Relaxed structures from a DFT study of these cases:
- interstitial B in Ni3Si (Pm-3m)
- a neutral Ni vacancy in Ni3Si (Pm-3m)
- B trapped at a vacancy of Ni in Ni3Si (Pm-3m)
- a neutral Si vacancy in Ni3Si (Pm-3m)
- B trapped at a vacancy of Si in Ni3Si (Pm-3m)
- B migration by the interstitial mechanism in Ni3Si (Pm-3m)

They can include metastable forms, forms that only their symmetry keeps from distorting, and reference structures, such as a clean host or a free molecule. Many lattices were held, and may come from another functional. Learned potentials proposed many of the starting structures, and made any amorphous part.

A perfect crystal (Ni3Si), loosely relaxed in PBEsol with the lattice free:
{"group": "Pm-3m", "cell": {"a": 3.461}, "sites": [["Ni", "3c", 0, 0.5, 0.5], ["Si", "1a", 0, 0, 0]]}

A perfect crystal (Ni3Si), loosely relaxed in RPBE with the lattice free:
{"group": "Pm-3m", "cell": {"a": 3.534}, "sites": [["Ni", "3c", 0, 0.5, 0.5], ["Si", "1a", 0, 0, 0]]}

A perfect crystal (Ni3Si), loosely relaxed in r2SCAN+rVV10 with the lattice free:
{"group": "Pm-3m", "cell": {"a": 3.458}, "sites": [["Ni", "3c", 0, 0.5, 0.5], ["Si", "1a", 0, 0, 0]]}

A perfect crystal (Ni3Si), loosely relaxed in r2SCAN with the lattice free:
{"group": "Pm-3m", "cell": {"a": 3.466}, "sites": [["Ni", "3c", 0, 0.5, 0.5], ["Si", "1a", 0, 0, 0]]}

A supercell (1 B, 81 Ni and 27 Si atoms), relaxed in r2SCAN:
109
Lattice="10.3966 0 0 0 10.3966 0 0 0 10.3966" pbc="T T T"
B 1.733 1.733 1.734
Ni 3.571 1.733 1.732
Ni 6.93 1.732 1.733
Ni 10.291 1.733 1.734
Ni 5.212 3.48 1.733
Ni 8.648 3.48 1.733
Ni 1.731 3.571 1.732
Ni 3.48 5.211 1.733
Ni 6.93 5.205 1.733
Ni 10.382 5.212 1.733
Ni 1.733 6.929 1.734
Ni 5.205 6.93 1.733
Ni 8.655 6.93 1.733
Ni 3.479 8.649 1.733
Ni 10.383 8.648 1.733
Ni 6.93 8.656 1.733
Ni 1.731 10.29 1.732
Ni 5.211 10.383 1.733
Ni 8.649 10.383 1.733
Ni 5.212 1.732 3.481
Ni 8.648 1.732 3.481
Si 3.509 3.509 3.51
Si 6.931 3.47 3.471
Si 10.352 3.509 3.51
Ni 1.732 5.212 3.481
Ni 5.206 5.207 3.471
Ni 8.655 5.206 3.471
Si 3.47 6.931 3.471
Si 6.931 6.931 3.47
Si 10.391 6.931 3.471
Ni 1.732 8.649 3.48
Ni 5.206 8.655 3.471
Ni 8.655 8.655 3.471
Si 3.509 10.352 3.51
Si 6.931 10.391 3.471
Si 10.352 10.352 3.509
Ni 1.732 1.731 3.572
Ni 3.48 1.732 5.212
Ni 6.93 1.732 5.206
Ni 10.382 1.732 5.212
Ni 1.732 3.48 5.212
Ni 5.206 3.471 5.207
Ni 8.655 3.47 5.207
Ni 3.47 5.207 5.207
Ni 6.931 5.202 5.203
Ni 10.392 5.206 5.207
Ni 1.732 6.93 5.206
Ni 5.202 6.931 5.203
Ni 8.661 6.931 5.202
Ni 3.47 8.655 5.207
Ni 6.931 8.661 5.202
Ni 10.392 8.656 5.207
Ni 1.732 10.382 5.213
Ni 5.206 10.392 5.207
Ni 8.656 10.392 5.207
Ni 1.732 1.732 6.93
Ni 5.205 1.732 6.931
Ni 8.656 1.732 6.931
Si 3.47 3.47 6.932
Si 6.931 3.469 6.932
Si 10.391 3.47 6.931
Ni 1.732 5.205 6.931
Ni 5.202 5.202 6.931
Ni 8.661 5.201 6.931
Si 3.469 6.931 6.932
Si 6.932 6.932 6.932
Si 10.393 6.931 6.932
Ni 1.732 8.656 6.931
Ni 5.202 8.661 6.931
Ni 8.661 8.661 6.931
Si 3.47 10.391 6.932
Si 6.931 10.393 6.932
Si 10.391 10.391 6.932
Ni 3.479 1.732 8.65
Ni 10.383 1.732 8.649
Ni 1.732 3.479 8.65
Ni 1.732 10.383 8.649
Ni 6.93 1.732 8.657
Ni 5.206 3.47 8.656
Ni 8.655 3.47 8.656
Ni 3.47 5.206 8.656
Ni 6.931 5.202 8.662
Ni 10.392 5.206 8.656
Ni 1.732 6.93 8.656
Ni 5.201 6.931 8.662
Ni 8.661 6.931 8.662
Ni 3.47 8.655 8.656
Ni 6.931 8.661 8.662
Ni 10.392 8.656 8.657
Ni 5.206 10.392 8.656
Ni 8.655 10.393 8.656
Ni 1.731 1.731 10.292
Ni 5.212 1.732 10.383
Ni 8.649 1.732 10.384
Si 3.509 3.509 10.353
Si 6.931 3.47 10.392
Si 10.353 3.508 10.353
Ni 1.732 5.212 10.383
Ni 5.206 5.206 10.393
Ni 8.656 5.206 10.393
Si 3.47 6.931 10.392
Si 6.931 6.931 10.394
Si 10.391 6.931 10.392
Ni 1.732 8.648 10.383
Ni 5.206 8.656 10.393
Ni 8.655 8.656 10.393
Si 3.508 10.352 10.353
Si 6.931 10.392 10.392
Si 10.353 10.353 10.354

A supercell (80 Ni and 27 Si atoms), relaxed in r2SCAN:
107
Lattice="10.3966 0 0 0 10.3966 0 0 0 10.3966" pbc="T T T"
Si 0.004 0.006 -0.001
Si 3.458 0.005 0
Si 6.93 0.002 0
Ni 5.195 1.731 0
Ni 8.661 1.731 0
Si 0.004 3.459 -0.001
Si 3.458 3.458 -0.001
Si 6.929 3.462 0
Ni 1.73 5.195 -0.001
Ni 5.193 5.193 0
Ni 8.667 5.194 0
Si 0.002 6.93 0
Si 3.461 6.931 0
Si 6.931 6.931 0
Ni 1.731 8.662 0
Ni 5.193 8.668 0
Ni 8.668 8.668 0
Ni 1.733 0.019 1.678
Ni 5.192 0.002 1.733
Ni 8.669 0.002 1.733
Ni 0.019 1.732 1.679
Ni 3.444 1.732 1.681
Ni 6.929 1.731 1.735
Ni 1.733 3.443 1.68
Ni 5.193 3.463 1.733
Ni 8.667 3.462 1.734
Ni 0.002 5.191 1.732
Ni 3.462 5.194 1.733
Ni 6.93 5.196 1.731
Ni 1.731 6.929 1.735
Ni 5.195 6.93 1.73
Ni 8.667 6.93 1.731
Ni 0.002 8.669 1.733
Ni 3.462 8.668 1.734
Ni 6.93 8.667 1.731
Ni 1.731 1.73 3.435
Si 0.008 0.008 3.455
Si 3.455 0.008 3.455
Si 6.931 0.002 3.467
Ni 5.193 1.731 3.463
Ni 8.669 1.731 3.462
Si 0.008 3.456 3.455
Si 3.455 3.456 3.456
Si 6.93 3.462 3.467
Ni 1.731 5.192 3.463
Ni 5.195 5.196 3.466
Ni 8.667 5.196 3.466
Si 0.002 6.931 3.467
Si 3.462 6.931 3.467
Si 6.931 6.931 3.463
Ni 1.731 8.669 3.462
Ni 5.196 8.666 3.466
Ni 8.666 8.666 3.466
Ni 1.73 0.005 5.198
Ni 5.194 0.002 5.198
Ni 8.668 0.002 5.198
Ni 0.006 1.731 5.198
Ni 3.457 1.731 5.198
Ni 6.931 1.731 5.198
Ni 1.731 3.457 5.199
Ni 5.194 3.462 5.198
Ni 8.667 3.462 5.198
Ni 0.003 5.194 5.198
Ni 3.462 5.194 5.198
Ni 6.93 5.196 5.198
Ni 1.731 6.93 5.198
Ni 5.196 6.93 5.198
Ni 8.666 6.93 5.198
Ni 0.002 8.667 5.198
Ni 3.462 8.667 5.198
Ni 6.93 8.665 5.198
Si 0.007 0.008 6.941
Si 3.455 0.009 6.941
Si 6.93 0.002 6.93
Ni 5.193 1.732 6.933
Ni 8.669 1.732 6.934
Si 0.007 3.456 6.941
Si 3.456 3.456 6.94
Si 6.93 3.462 6.93
Ni 1.731 5.194 6.933
Ni 5.195 5.196 6.931
Ni 8.666 5.196 6.931
Si 0.002 6.931 6.93
Si 3.461 6.931 6.93
Si 6.93 6.931 6.934
Ni 1.731 8.669 6.934
Ni 5.196 8.666 6.931
Ni 8.666 8.666 6.931
Ni 1.73 1.729 6.961
Ni 1.73 0.021 8.719
Ni 5.193 0.002 8.663
Ni 8.668 0.002 8.664
Ni 0.018 1.732 8.718
Ni 3.444 1.732 8.716
Ni 6.929 1.731 8.661
Ni 1.73 3.444 8.713
Ni 5.193 3.463 8.663
Ni 8.668 3.462 8.663
Ni 0.002 5.192 8.664
Ni 3.462 5.193 8.663
Ni 6.93 5.196 8.666
Ni 1.73 6.93 8.661
Ni 5.195 6.93 8.666
Ni 8.667 6.93 8.665
Ni 0.002 8.669 8.664
Ni 3.462 8.669 8.663
Ni 6.93 8.667 8.666

A supercell (1 B, 80 Ni and 27 Si atoms), relaxed in r2SCAN:
108
Lattice="10.3966 0 0 0 10.3966 0 0 0 10.3966" pbc="T T T"
B 1.732 1.732 -0.001
Ni 5.287 1.732 0
Ni 8.575 1.732 0
Si 3.554 3.549 0.001
Si 6.931 3.474 0
Si 10.31 3.548 0
Ni 5.216 5.216 0
Ni 8.644 5.214 0
Ni 1.733 5.288 0
Si 3.475 6.93 0
Si 6.931 6.931 0
Si 10.386 6.93 0
Ni 1.732 8.571 0
Ni 5.215 8.643 0
Ni 8.645 8.644 0
Si 3.551 10.312 0
Si 10.31 10.312 0
Si 6.931 10.386 0
Ni 1.733 0.047 1.54
Ni 0.044 1.731 1.548
Ni 3.421 1.731 1.547
Ni 1.733 3.416 1.54
Ni 5.191 0.005 1.735
Ni 8.672 0.005 1.736
Ni 5.192 3.459 1.736
Ni 8.672 3.458 1.737
Ni 0.006 5.189 1.735
Ni 3.46 5.19 1.736
Ni 6.931 5.194 1.745
Ni 5.193 6.93 1.745
Ni 8.67 6.93 1.745
Ni 0.006 8.672 1.735
Ni 3.459 8.672 1.737
Ni 6.931 8.668 1.745
Ni 6.93 1.731 1.797
Ni 1.732 6.929 1.798
Si 0.011 0.009 3.449
Si 3.454 0.009 3.45
Ni 1.732 1.73 3.388
Si 0.01 3.453 3.45
Si 3.454 3.454 3.45
Ni 1.732 5.132 3.45
Si 6.931 0.004 3.478
Ni 5.135 1.731 3.45
Ni 8.725 1.73 3.451
Si 6.931 3.46 3.478
Ni 5.193 5.193 3.472
Ni 8.67 5.193 3.471
Si 0.005 6.93 3.478
Si 3.46 6.931 3.478
Si 6.932 6.931 3.473
Ni 1.731 8.725 3.45
Ni 5.194 8.669 3.471
Ni 8.67 8.669 3.471
Ni 1.731 0.024 5.198
Ni 5.19 0.009 5.198
Ni 8.672 0.008 5.198
Ni 0.025 1.73 5.198
Ni 3.438 1.73 5.198
Ni 6.93 1.731 5.198
Ni 1.731 3.436 5.198
Ni 5.191 3.454 5.198
Ni 8.672 3.454 5.198
Ni 0.01 5.19 5.198
Ni 3.455 5.19 5.199
Ni 6.931 5.193 5.198
Ni 1.732 6.929 5.199
Ni 5.193 6.93 5.198
Ni 8.669 6.93 5.198
Ni 0.009 8.671 5.198
Ni 3.455 8.671 5.198
Ni 6.931 8.668 5.198
Si 0.01 0.01 6.947
Si 3.454 0.01 6.947
Si 6.931 0.004 6.919
Ni 5.135 1.731 6.946
Ni 8.725 1.73 6.946
Si 0.01 3.453 6.947
Si 3.455 3.454 6.947
Si 6.931 3.46 6.918
Ni 1.732 5.132 6.947
Ni 5.193 5.193 6.925
Ni 8.67 5.193 6.925
Si 0.005 6.93 6.919
Si 3.46 6.93 6.919
Si 6.932 6.931 6.924
Ni 1.731 8.725 6.947
Ni 5.194 8.669 6.925
Ni 8.67 8.669 6.926
Ni 1.732 1.73 7.009
Ni 6.93 1.731 8.6
Ni 1.732 6.929 8.598
Ni 5.191 0.005 8.661
Ni 8.672 0.005 8.661
Ni 5.192 3.459 8.66
Ni 8.671 3.458 8.659
Ni 0.006 5.188 8.662
Ni 3.459 5.189 8.661
Ni 6.931 5.194 8.652
Ni 5.193 6.93 8.652
Ni 8.671 6.93 8.652
Ni 0.006 8.672 8.662
Ni 3.459 8.672 8.66
Ni 6.931 8.668 8.652
Ni 0.043 1.731 8.848
Ni 3.421 1.731 8.848
Ni 1.732 0.048 8.857
Ni 1.732 3.415 8.859

A supercell (81 Ni and 26 Si atoms), relaxed in r2SCAN:
107
Lattice="10.3966 0 0 0 10.3966 0 0 0 10.3966" pbc="T T T"
Si 3.416 -0.001 0
Si 6.979 -0.001 0
Ni 1.728 1.728 0
Ni 5.197 1.727 0
Ni 8.667 1.728 0
Si -0.001 3.416 0
Si 3.453 3.453 0
Si 6.942 3.453 0
Ni 1.727 5.197 0
Ni 5.197 5.197 0
Ni 8.668 5.198 0
Si 3.453 6.942 0
Si 6.942 6.942 0
Si -0.001 6.979 0
Ni 1.729 8.667 0
Ni 5.197 8.669 0
Ni 8.666 8.667 0
Ni 1.728 -0.001 1.729
Ni 5.198 -0.001 1.727
Ni 8.667 -0.001 1.729
Ni -0.001 1.728 1.729
Ni 3.467 1.734 1.735
Ni 6.928 1.734 1.734
Ni 1.734 3.467 1.735
Ni 5.198 3.466 1.729
Ni 8.661 3.467 1.735
Ni -0.001 5.198 1.727
Ni 3.466 5.198 1.729
Ni 6.929 5.198 1.729
Ni 1.734 6.928 1.734
Ni 5.197 6.929 1.728
Ni 8.661 6.928 1.734
Ni -0.001 8.667 1.729
Ni 3.467 8.662 1.735
Ni 6.928 8.662 1.735
Si -0.001 -0.001 3.417
Si 3.453 -0.001 3.454
Si 6.942 -0.001 3.454
Ni 1.733 1.734 3.468
Ni 5.198 1.728 3.467
Ni 8.661 1.734 3.468
Si -0.001 3.453 3.454
Si 3.465 3.465 3.466
Si 6.93 3.465 3.466
Ni 1.728 5.198 3.467
Ni 5.197 5.198 3.465
Ni 8.667 5.198 3.467
Si -0.001 6.942 3.454
Si 3.465 6.93 3.466
Si 6.93 6.931 3.466
Ni 1.733 8.661 3.468
Ni 5.198 8.667 3.467
Ni 8.661 8.661 3.468
Ni 1.727 -0.001 5.198
Ni 5.197 -0.001 5.198
Ni 8.669 -0.001 5.198
Ni -0.001 1.727 5.199
Ni 3.466 1.728 5.198
Ni 6.928 1.728 5.199
Ni 1.728 3.466 5.198
Ni 5.198 3.464 5.198
Ni 8.667 3.466 5.198
Ni 3.464 5.198 5.198
Ni 6.931 5.198 5.198
Ni 10.395 5.197 5.199
Ni 1.727 6.929 5.198
Ni 5.197 6.931 5.199
Ni 8.667 6.929 5.199
Ni -0.001 8.669 5.199
Ni 3.466 8.667 5.198
Ni 6.929 8.668 5.199
Si 3.453 -0.001 6.943
Si 6.942 -0.001 6.943
Ni 1.734 1.734 6.929
Ni 5.197 1.728 6.93
Ni 8.661 1.734 6.929
Si -0.001 3.453 6.943
Si 3.465 3.465 6.931
Si 6.93 3.465 6.931
Ni 1.728 5.198 6.93
Ni 5.198 5.198 6.932
Ni 8.667 5.198 6.93
Si -0.001 6.942 6.943
Si 3.465 6.93 6.931
Si 6.93 6.93 6.931
Ni 1.734 8.661 6.929
Ni 5.197 8.667 6.93
Ni 8.661 8.662 6.929
Si -0.001 -0.001 6.98
Ni 1.729 -0.001 8.668
Ni 5.197 -0.001 8.669
Ni 8.667 -0.001 8.668
Ni -0.001 1.728 8.668
Ni 3.467 1.734 8.662
Ni 6.928 1.734 8.662
Ni 1.733 3.467 8.662
Ni 5.198 3.466 8.668
Ni 8.661 3.467 8.662
Ni -0.001 5.198 8.67
Ni 3.466 5.198 8.668
Ni 6.929 5.198 8.668
Ni 1.734 6.928 8.662
Ni 5.198 6.929 8.668
Ni 8.661 6.928 8.662
Ni -0.001 8.667 8.668
Ni 3.467 8.661 8.662
Ni 6.928 8.661 8.662

A supercell (1 B, 81 Ni and 26 Si atoms), relaxed in r2SCAN:
108
Lattice="10.3966 0 0 0 10.3966 0 0 0 10.3966" pbc="T T T"
Si 3.49 -0.001 0
Si 6.945 -0.001 0
Ni 1.724 1.702 0
Ni 5.205 1.734 0
Ni 8.644 1.719 0
Si 3.464 3.466 0
Si 6.943 3.454 0
Si 10.388 3.451 0
Ni 1.726 5.197 0
Ni 5.196 5.197 0
Ni 8.665 5.197 0
Si 3.465 6.929 0
Si 6.943 6.941 0
Si 10.388 6.943 0.001
Ni 1.726 8.691 0.001
Ni 5.205 8.661 0
Ni 8.643 8.676 0
Ni 1.724 -0.001 1.704
Ni 5.205 -0.001 1.735
Ni 8.644 -0.001 1.72
Ni 3.464 1.728 1.729
Ni 6.925 1.744 1.745
Ni 10.387 1.675 1.675
Ni 1.72 3.453 1.723
Ni 5.193 3.469 1.733
Ni 8.676 3.458 1.731
Ni 0 5.197 1.732
Ni 3.455 5.197 1.732
Ni 6.932 5.198 1.729
Ni 1.72 6.942 1.723
Ni 5.193 6.926 1.733
Ni 8.676 6.936 1.731
Ni 3.465 8.667 1.729
Ni 6.925 8.651 1.745
Ni 10.388 8.72 1.675
Si 3.464 -0.001 3.467
Ni 1.72 1.722 3.454
Ni 5.193 1.731 3.47
Ni 8.676 1.73 3.46
Si 0 3.449 3.45
Si 3.458 3.462 3.464
Si 6.934 3.466 3.467
Ni 1.727 5.197 3.463
Ni 5.195 5.197 3.466
Ni 8.667 5.198 3.466
Si 0 6.945 3.45
Si 3.458 6.932 3.464
Si 6.934 6.929 3.467
Ni 1.72 8.673 3.454
Ni 5.193 8.663 3.47
Ni 8.677 8.665 3.459
Si 6.943 10.395 3.455
Si 10.388 10.395 3.453
Ni 1.726 -0.001 5.199
Ni 8.665 -0.001 5.199
Ni 0 1.731 5.198
Ni 3.455 1.731 5.199
Ni 6.932 1.728 5.199
Ni 1.727 3.462 5.199
Ni 5.195 3.465 5.199
Ni 8.666 3.465 5.199
Ni -0.001 5.197 5.199
Ni 3.46 5.197 5.199
Ni 6.93 5.198 5.199
Ni 1.727 6.933 5.198
Ni 5.195 6.93 5.199
Ni 8.667 6.93 5.199
Ni 0 8.664 5.198
Ni 3.455 8.664 5.199
Ni 6.933 8.666 5.199
Ni 5.196 10.395 5.199
Si 3.465 -0.001 6.93
Si 6.943 -0.001 6.942
Si 10.388 -0.001 6.944
Ni 1.72 1.722 6.943
Ni 5.193 1.732 6.927
Ni 8.677 1.729 6.938
Si 0 3.449 6.947
Si 3.458 3.462 6.934
Si 6.934 3.466 6.93
Ni 1.727 5.198 6.934
Ni 5.195 5.198 6.931
Ni 8.667 5.198 6.932
Si 0 6.945 6.946
Si 3.458 6.932 6.934
Si 6.934 6.929 6.93
Ni 1.719 8.672 6.944
Ni 5.193 8.663 6.927
Ni 8.677 8.665 6.938
Ni 1.726 0 8.692
Ni 5.205 -0.001 8.663
Ni 8.643 0 8.677
Ni 3.465 1.729 8.668
Ni 6.925 1.744 8.652
Ni 10.387 1.671 8.724
Ni 1.719 3.452 8.674
Ni 5.193 3.469 8.664
Ni 8.677 3.458 8.666
Ni 0 5.197 8.665
Ni 3.455 5.198 8.665
Ni 6.933 5.198 8.668
Ni 1.719 6.942 8.674
Ni 5.193 6.926 8.665
Ni 8.678 6.937 8.667
Ni 3.465 8.666 8.668
Ni 6.925 8.65 8.652
Ni 10.387 8.725 8.725
B 0.396 10.392 10.394
